Relaxed structures from a DFT study of Sn on O's site in free-standing monolayer SnO

They can include metastable forms and reference structures, such as a clean host or a free molecule. Learned potentials proposed many of the starting structures, and made any amorphous part.

A slab (O49Sn51, charge +2, net moment 2 μB), relaxed in rev-vdW-DF2:
100
Lattice="19.0771 0 0 0 19.0771 0 0 0 18" pbc="T T F"
Sn 2.35 2.655 6.997
Sn 0.424 0.388 7.549
Sn 16.805 2.004 7.518
Sn 5.878 2.052 7.937
Sn 5.779 5.724 7.948
Sn 1.63 6.079 7.902
Sn 13.324 1.735 8.148
Sn 9.789 5.589 8.142
Sn 17.115 5.933 8.053
Sn 5.794 9.322 8.091
Sn 9.652 9.388 8.123
Sn 9.351 17.317 8.147
Sn 9.592 2.014 8.221
Sn 13.559 5.6 8.159
Sn 13.389 9.661 8.201
Sn 9.37 13.407 8.152
Sn 13.215 13.531 8.241
Sn 1.938 16.658 8.194
Sn 13.254 17.149 8.242
Sn 5.575 17.338 8.159
Sn 1.844 9.655 8.288
Sn 17.058 9.846 8.286
Sn 5.716 13.227 8.289
Sn 2.13 13.117 8.448
Sn 17.16 13.482 8.384
O 1.512 3.885 8.509
O 3.644 2.099 8.59
Sn 17.299 17.054 8.554
O 17.323 3.583 8.817
O 7.715 5.641 9.038
O 3.508 5.767 8.957
O 15.462 1.544 9.073
O 3.525 17.652 9.131
O 5.635 0.303 9.227
O 5.581 3.925 9.223
O 13.535 7.606 9.211
O 17.068 7.813 9.242
O 9.48 11.362 9.207
O 7.627 2.136 9.293
O 13.626 3.571 9.347
O 5.717 7.403 9.34
O 9.769 7.422 9.346
O 7.746 9.249 9.27
O 3.859 9.345 9.262
O 5.852 11.164 9.264
O 5.546 15.413 9.34
O 9.282 15.38 9.263
O 11.248 17.222 9.311
O 9.421 0.14 9.386
O 11.483 1.908 9.393
O 11.771 5.569 9.373
O 15.46 5.6 9.422
O 18.892 5.802 9.377
O 1.678 7.758 9.385
O 11.525 9.512 9.392
O 13.234 11.639 9.376
O 0.175 13.302 9.448
O 11.21 13.469 9.367
O 15.152 13.565 9.404
O 15.253 17.109 9.403
O 7.443 17.356 9.393
O 13.284 19.004 9.425
O 1.152 0.672 9.487
O 15.182 9.749 9.542
O 18.935 9.748 9.462
O 7.519 13.334 9.488
O 9.676 3.879 9.555
O 17.071 11.693 9.632
O 2.278 15.013 9.564
O 13.166 15.358 9.571
O 2.062 11.328 9.744
O 0.402 16.918 9.691
O 4.131 13.107 9.816
O 17.297 15.232 9.777
Sn 0.023 3.756 10.036
Sn 3.598 3.876 10.048
O 17.392 18.636 9.974
Sn 3.491 0.444 10.12
Sn 15.509 3.598 10.369
Sn 7.737 7.423 10.435
Sn 3.761 7.477 10.411
Sn 7.476 0.189 10.519
Sn 7.632 3.945 10.483
Sn 11.636 7.549 10.509
Sn 15.266 7.704 10.542
Sn 7.688 11.257 10.486
Sn 11.328 11.499 10.51
Sn 7.504 15.393 10.533
Sn 11.641 3.752 10.619
Sn 18.913 7.75 10.568
Sn 11.172 15.357 10.563
Sn 15.31 19.012 10.603
Sn 11.35 19.067 10.575
Sn 4.061 11.091 10.71
Sn 15.093 11.659 10.678
Sn 15.105 15.315 10.723
Sn 19.043 11.491 10.764
Sn 0.175 15.044 10.825
Sn 4.026 15.019 10.809
Sn 0.136 18.662 11.003

A slab (O49Sn51, charge +1, net moment 1 μB), relaxed in rev-vdW-DF2:
100
Lattice="19.0771 0 0 0 19.0771 0 0 0 18" pbc="T T F"
Sn 2.503 2.673 6.991
Sn 16.832 1.99 7.434
Sn 0.485 0.646 7.642
Sn 5.853 2.031 7.948
Sn 5.739 5.718 7.926
Sn 1.678 6.004 7.863
Sn 17.138 5.877 7.969
Sn 5.79 9.322 8.022
Sn 1.895 16.796 8.029
Sn 13.35 1.726 8.059
Sn 9.569 2.033 8.143
Sn 9.75 5.602 8.074
Sn 13.552 5.597 8.053
Sn 9.634 9.406 8.058
Sn 13.387 9.66 8.103
Sn 17.071 9.809 8.149
Sn 9.393 13.396 8.088
Sn 9.393 17.274 8.08
Sn 5.575 17.372 8.08
Sn 1.851 9.621 8.158
Sn 2.118 13.146 8.247
Sn 5.71 13.255 8.173
Sn 13.227 13.515 8.171
Sn 17.139 13.5 8.244
Sn 13.262 17.149 8.202
Sn 17.281 17.112 8.453
O 1.613 3.88 8.603
O 3.695 2.046 8.704
O 17.304 3.619 8.776
O 3.561 5.781 8.947
O 15.464 1.54 9.03
O 7.703 5.663 9.01
O 13.516 7.621 9.111
O 17.088 7.796 9.139
O 3.513 17.661 9.053
O 5.709 0.234 9.195
O 13.623 3.587 9.227
O 5.594 3.933 9.208
O 7.737 9.278 9.212
O 3.851 9.358 9.17
O 5.831 11.189 9.163
O 9.468 11.377 9.16
O 9.328 15.328 9.221
O 5.544 15.432 9.232
O 9.438 0.13 9.258
O 11.469 1.933 9.286
O 7.635 2.131 9.278
O 11.759 5.581 9.268
O 15.437 5.621 9.312
O 18.9 5.789 9.319
O 5.722 7.439 9.3
O 9.758 7.446 9.264
O 1.695 7.744 9.296
O 11.513 9.526 9.297
O 18.952 9.733 9.322
O 13.259 11.611 9.305
O 0.165 13.306 9.253
O 11.242 13.429 9.297
O 15.16 13.546 9.319
O 2.246 15.047 9.325
O 11.257 17.202 9.296
O 7.505 17.301 9.29
O 15.206 9.728 9.404
O 7.5 13.347 9.382
O 15.212 17.123 9.368
O 13.256 19.02 9.359
O 9.664 3.9 9.484
O 17.085 11.677 9.458
O 13.176 15.327 9.496
O 1.214 0.67 9.638
O 2.05 11.347 9.556
O 0.376 16.933 9.567
O 4.094 13.146 9.655
O 17.285 15.22 9.658
Sn 0.003 3.751 10.018
O 17.362 18.593 9.994
Sn 3.599 3.868 10.065
Sn 3.455 0.395 10.168
Sn 15.504 3.589 10.27
Sn 7.521 0.142 10.443
Sn 7.626 3.952 10.441
Sn 7.728 7.444 10.379
Sn 3.753 7.51 10.356
Sn 11.638 7.551 10.408
Sn 15.276 7.685 10.42
Sn 7.657 11.281 10.404
Sn 11.346 11.485 10.439
Sn 7.498 15.383 10.442
Sn 11.343 0.017 10.489
Sn 11.644 3.76 10.509
Sn 18.919 7.747 10.46
Sn 11.2 15.325 10.511
Sn 4.019 11.143 10.569
Sn 19.055 11.505 10.582
Sn 15.138 11.631 10.557
Sn 0.184 15.037 10.644
Sn 3.951 15.085 10.62
Sn 15.138 15.304 10.639
Sn 15.301 19.022 10.565
Sn 0.107 18.571 11.009

A slab (O49Sn51), relaxed in r2SCAN+rVV10:
100
Lattice="18.7767 0 0 0 18.7767 0 0 0 18" pbc="T T F"
Sn 2.556 2.618 7.009
Sn 16.486 1.898 7.28
Sn 16.725 5.798 7.641
Sn 0.456 0.806 7.736
Sn 1.812 5.882 7.674
Sn 5.721 5.695 7.83
Sn 13.09 1.655 7.935
Sn 5.784 1.923 7.856
Sn 13.185 5.577 7.87
Sn 5.701 9.253 7.937
Sn 9.453 9.396 7.931
Sn 13.136 9.566 7.943
Sn 1.771 16.621 7.913
Sn 9.397 1.945 8.022
Sn 9.546 5.544 7.964
Sn 16.885 9.572 8.018
Sn 9.269 13.224 7.968
Sn 9.285 16.876 7.974
Sn 5.428 17.046 7.955
Sn 1.777 9.409 8.064
Sn 5.499 13.101 8.076
Sn 13.159 13.282 8.078
Sn 13.133 16.86 8.127
Sn 2.013 12.978 8.185
Sn 16.919 13.268 8.187
O 16.615 3.712 8.398
Sn 17.046 16.913 8.385
O 1.926 3.954 8.639
O 3.722 1.949 8.716
O 18.578 5.561 8.754
O 3.742 5.784 8.828
O 15.156 1.489 8.896
O 13.149 7.604 8.939
O 3.424 17.383 8.94
O 13.305 3.547 9.002
O 5.604 3.847 9.006
O 7.604 5.633 9.005
O 16.81 7.585 8.979
O 3.739 9.214 9.036
O 9.302 0.012 9.076
O 5.688 0.117 9.058
O 14.994 5.667 9.071
O 9.582 7.431 9.05
O 1.7 7.476 9.13
O 7.654 9.288 9.123
O 14.993 9.527 9.14
O 5.663 11.052 9.106
O 9.3 11.358 9.085
O 11.187 13.227 9.085
O 5.36 15.186 9.139
O 7.407 16.893 9.113
O 11.235 1.857 9.181
O 7.543 2.01 9.203
O 11.489 5.539 9.171
O 5.732 7.47 9.21
O 11.259 9.51 9.157
O 13.119 11.404 9.219
O 0.118 13.09 9.243
O 7.295 13.191 9.195
O 9.231 14.996 9.221
O 11.13 16.835 9.188
O 9.483 3.818 9.311
O 18.684 9.421 9.304
O 16.884 11.385 9.316
O 15.017 13.26 9.318
O 2.116 14.834 9.275
O 15.002 16.903 9.336
O 13.008 18.704 9.254
Sn 18.698 3.453 9.438
O 1.951 11.149 9.417
O 13.096 15.056 9.382
O 0.326 16.711 9.507
O 3.93 12.959 9.579
O 17.009 15.009 9.557
O 1.289 0.632 9.711
O 17.102 18.39 9.923
Sn 15.173 3.642 10.018
Sn 3.666 3.855 9.987
Sn 3.418 0.342 10.145
Sn 18.608 7.337 10.207
Sn 3.75 7.413 10.228
Sn 11.387 7.522 10.244
Sn 14.973 7.555 10.202
Sn 7.434 0.021 10.287
Sn 11.426 3.696 10.343
Sn 7.502 3.856 10.311
Sn 7.653 7.441 10.271
Sn 7.501 11.213 10.292
Sn 11.193 11.375 10.306
Sn 7.348 15.097 10.323
Sn 14.969 11.339 10.422
Sn 11.123 15.021 10.392
Sn 11.145 18.735 10.352
Sn 15.066 0.005 10.471
Sn 3.885 10.974 10.453
Sn 18.756 11.228 10.498
Sn 3.801 14.896 10.529
Sn 0.18 14.832 10.567
Sn 14.985 15.066 10.566
Sn 0.093 18.286 10.991

A slab (O49Sn51), relaxed in rev-vdW-DF2:
100
Lattice="19.0771 0 0 0 19.0771 0 0 0 18" pbc="T T F"
Sn 2.569 2.641 6.983
Sn 16.758 1.923 7.281
Sn 16.992 5.884 7.636
Sn 0.451 0.805 7.735
Sn 1.839 5.982 7.655
Sn 5.872 1.958 7.84
Sn 5.818 5.785 7.809
Sn 13.31 1.672 7.929
Sn 9.715 5.626 7.949
Sn 13.405 5.664 7.866
Sn 5.81 9.392 7.92
Sn 9.613 9.545 7.923
Sn 13.34 9.723 7.936
Sn 1.811 16.895 7.916
Sn 9.556 1.976 8.007
Sn 1.814 9.554 8.042
Sn 17.145 9.73 8.001
Sn 9.413 13.444 7.963
Sn 9.426 17.147 7.965
Sn 5.517 17.334 7.956
Sn 5.6 13.303 8.062
Sn 13.36 13.506 8.069
Sn 13.342 17.13 8.118
Sn 2.056 13.168 8.162
Sn 17.191 13.476 8.172
O 16.884 3.765 8.403
Sn 17.334 17.181 8.384
O 1.956 4.021 8.612
O 3.774 1.984 8.692
O 18.874 5.659 8.75
O 3.802 5.884 8.809
O 15.398 1.504 8.903
O 13.362 7.729 8.933
O 13.523 3.597 8.996
O 5.69 3.912 8.994
O 7.737 5.713 8.983
O 9.748 7.539 9.04
O 17.069 7.715 8.968
O 3.815 9.354 9.012
O 3.479 17.67 8.952
O 9.45 0.015 9.064
O 5.78 0.135 9.069
O 15.236 5.755 9.085
O 1.729 7.605 9.128
O 7.791 9.428 9.126
O 15.225 9.69 9.138
O 5.768 11.222 9.091
O 9.45 11.545 9.077
O 11.359 13.453 9.085
O 5.446 15.426 9.125
O 7.518 17.172 9.116
O 11.421 1.88 9.178
O 7.671 2.053 9.189
O 11.687 5.622 9.175
O 5.838 7.582 9.205
O 11.438 9.664 9.167
O 13.319 11.598 9.215
O 0.135 13.282 9.222
O 7.411 13.403 9.201
O 2.155 15.062 9.246
O 9.368 15.243 9.228
O 11.302 17.103 9.179
O 9.648 3.878 9.311
O 18.979 9.578 9.281
O 17.15 11.573 9.313
O 15.254 13.479 9.304
O 15.255 17.168 9.321
O 13.218 18.991 9.264
Sn 19.006 3.511 9.438
O 1.996 11.312 9.409
O 13.306 15.304 9.391
O 0.35 16.975 9.528
O 3.998 13.156 9.567
O 17.299 15.234 9.555
O 1.289 0.667 9.738
O 17.385 18.668 9.947
Sn 15.411 3.697 10.028
Sn 3.726 3.926 9.975
Sn 3.46 0.367 10.147
Sn 3.82 7.534 10.222
Sn 18.904 7.467 10.203
Sn 11.574 7.639 10.25
Sn 15.212 7.685 10.207
Sn 7.557 0.034 10.291
Sn 11.616 3.747 10.349
Sn 7.633 3.918 10.306
Sn 7.787 7.548 10.269
Sn 7.627 11.389 10.295
Sn 11.369 11.567 10.312
Sn 7.457 15.344 10.331
Sn 3.957 11.141 10.446
Sn 15.204 11.531 10.423
Sn 11.296 15.271 10.401
Sn 11.322 19.03 10.355
Sn 19.061 11.403 10.491
Sn 3.862 15.122 10.519
Sn 15.315 19.066 10.482
Sn 0.192 15.052 10.566
Sn 15.231 15.307 10.566
Sn 0.1 18.569 11.017

A slab (O49Sn51, charge -1, net moment 1 μB), relaxed in rev-vdW-DF2:
100
Lattice="19.0771 0 0 0 19.0771 0 0 0 18" pbc="T T F"
Sn 2.395 1.749 7.193
Sn 16.682 2.069 7.2
Sn 5.82 1.672 7.834
Sn 13.254 2.148 7.837
Sn 5.601 5.639 7.843
Sn 2.036 5.761 7.775
Sn 17.038 17.134 7.781
Sn 13.474 17.258 7.846
Sn 9.537 1.91 7.887
Sn 9.314 5.765 7.857
Sn 13.217 5.859 7.887
Sn 13.333 9.341 7.89
Sn 17.261 9.413 7.861
Sn 9.348 9.562 7.863
Sn 2.005 9.665 7.886
Sn 5.695 9.738 7.861
Sn 13.379 13.16 7.863
Sn 17.068 13.234 7.889
Sn 9.724 13.336 7.863
Sn 1.812 13.487 7.861
Sn 5.739 13.558 7.888
Sn 5.854 17.04 7.885
Sn 9.759 17.133 7.856
O 16.54 0.145 8.114
O 2.535 3.674 8.108
Sn 17.334 5.523 8.228
Sn 1.737 17.377 8.229
O 3.785 1.37 8.844
Sn 0.002 1.906 8.849
O 15.289 2.451 8.847
O 5.667 7.691 8.808
O 13.407 15.206 8.811
O 11.273 9.412 8.919
O 7.799 13.487 8.918
O 13.478 0.266 9.019
O 5.596 3.555 9.016
O 9.432 3.88 9.018
O 13.069 4.008 9
O 15.156 5.764 8.975
O 11.214 5.907 8.991
O 9.198 7.665 9.024
O 15.366 9.32 8.985
O 0.066 9.586 9.024
O 19.009 13.312 9.025
O 3.707 13.578 8.985
O 9.875 15.233 9.024
O 7.859 16.991 8.989
O 3.916 17.136 8.974
O 6.004 18.89 8.998
O 9.641 19.018 9.018
O 7.708 1.844 9.112
O 11.366 1.976 9.113
O 7.389 5.631 9.094
O 3.815 5.736 9.133
O 17.404 7.507 9.07
O 2.062 7.831 9.064
O 3.938 9.744 9.127
O 13.353 11.134 9.076
O 17.138 11.349 9.06
O 9.536 11.449 9.059
O 1.936 11.548 9.058
O 5.719 11.764 9.073
O 15.135 13.153 9.13
O 17.011 15.065 9.07
O 1.669 15.392 9.072
O 15.259 17.161 9.138
O 11.684 17.267 9.095
O 7.463 9.708 9.156
O 11.61 13.19 9.157
O 0.466 5.641 9.27
O 13.268 7.64 9.294
O 5.804 15.259 9.293
O 18.607 17.255 9.276
Sn 15.442 0.258 9.924
Sn 3.632 3.561 9.918
O 17.168 4.636 10.148
O 1.905 18.266 10.148
Sn 11.57 0.081 10.235
Sn 7.503 3.739 10.233
Sn 11.28 3.951 10.217
Sn 3.893 7.707 10.206
Sn 7.395 7.66 10.198
Sn 11.231 7.665 10.241
Sn 15.259 11.238 10.237
Sn 11.443 11.276 10.228
Sn -0.001 11.449 10.218
Sn 7.628 11.623 10.227
Sn 3.814 11.659 10.235
Sn 7.841 15.233 10.24
Sn 11.678 15.238 10.199
Sn 15.179 15.191 10.21
Sn 7.793 18.947 10.216
Sn 15.319 7.547 10.259
Sn 0.206 7.677 10.264
Sn 18.869 15.22 10.267
Sn 3.754 15.352 10.258
Sn 15.109 4.006 10.354
Sn 3.964 18.894 10.353
Sn 0.028 4.14 10.8
Sn 19.045 18.755 10.807

A slab (O49Sn51, charge -2), relaxed in rev-vdW-DF2:
100
Lattice="19.0771 0 0 0 19.0771 0 0 0 18" pbc="T T F"
Sn 2.268 1.815 7.207
Sn 16.803 2.004 7.209
Sn 2.073 5.823 7.714
Sn 16.999 17.074 7.713
Sn 5.776 1.725 7.788
Sn 13.298 2.096 7.79
Sn 5.61 5.634 7.831
Sn 9.331 5.747 7.83
Sn 13.243 5.833 7.822
Sn 13.338 9.342 7.838
Sn 17.251 9.422 7.798
Sn 9.355 9.552 7.825
Sn 2.011 9.661 7.849
Sn 5.734 9.721 7.821
Sn 13.337 13.175 7.824
Sn 17.062 13.236 7.848
Sn 9.719 13.343 7.826
Sn 1.825 13.477 7.794
Sn 5.738 13.555 7.835
Sn 5.834 17.067 7.821
Sn 9.744 17.151 7.83
Sn 13.46 17.26 7.832
O 16.323 0.027 7.899
Sn 9.538 1.912 7.857
O 2.75 3.791 7.897
Sn 17.404 5.488 8.176
Sn 1.672 17.41 8.173
O 3.776 1.421 8.8
O 15.297 2.397 8.804
O 5.722 7.7 8.79
O 13.348 15.195 8.792
O 13.078 3.977 8.908
O 15.16 5.734 8.908
O 11.24 5.897 8.945
O 15.366 9.337 8.934
O 11.277 9.406 8.873
O 0.036 9.604 8.949
O 19.04 13.296 8.943
O 7.796 13.489 8.873
O 3.711 13.561 8.93
O 7.837 17.003 8.946
O 3.916 17.165 8.906
O 5.998 18.922 8.908
O 13.474 0.218 9.026
Sn 19.074 1.91 8.997
O 5.597 3.6 9.026
O 9.463 3.869 8.993
O 17.387 7.506 8.981
O 9.221 7.657 8.983
O 13.333 11.133 9.028
O 9.536 11.447 9.006
O 17.121 11.375 9.016
O 1.954 11.524 9.014
O 5.741 11.763 9.023
O 9.852 15.238 8.983
O 1.691 15.391 8.977
O 9.613 19.032 8.99
O 7.694 1.875 9.064
O 11.381 1.949 9.067
O 7.424 5.625 9.075
O 3.822 5.824 9.097
O 2.063 7.904 9.097
O 3.979 9.746 9.063
O 7.491 9.71 9.131
O 11.58 13.184 9.134
O 15.094 13.152 9.063
O 17.01 14.993 9.095
O 15.25 17.071 9.096
O 11.647 17.271 9.079
O 0.487 5.684 9.203
O 13.287 7.638 9.219
O 5.79 15.261 9.215
O 18.589 17.212 9.197
Sn 15.494 0.237 9.829
Sn 3.577 3.582 9.827
O 17.193 4.656 10.104
O 1.882 18.239 10.103
Sn 11.564 0.083 10.212
Sn 7.51 3.739 10.211
Sn 11.325 3.927 10.16
Sn 15.353 7.521 10.176
Sn 0.185 7.683 10.219
Sn 3.918 7.741 10.184
Sn 7.428 7.652 10.17
Sn 11.265 7.651 10.185
Sn 15.244 11.243 10.18
Sn 11.435 11.265 10.183
Sn -0.001 11.451 10.153
Sn 7.637 11.629 10.182
Sn 3.832 11.655 10.177
Sn 7.81 15.246 10.184
Sn 11.643 15.244 10.172
Sn 15.156 15.155 10.185
Sn 18.891 15.215 10.215
Sn 3.723 15.376 10.172
Sn 7.752 18.974 10.159
Sn 15.162 3.985 10.291
Sn 3.912 18.913 10.289
Sn 0.093 4.174 10.793
Sn 18.982 18.72 10.791
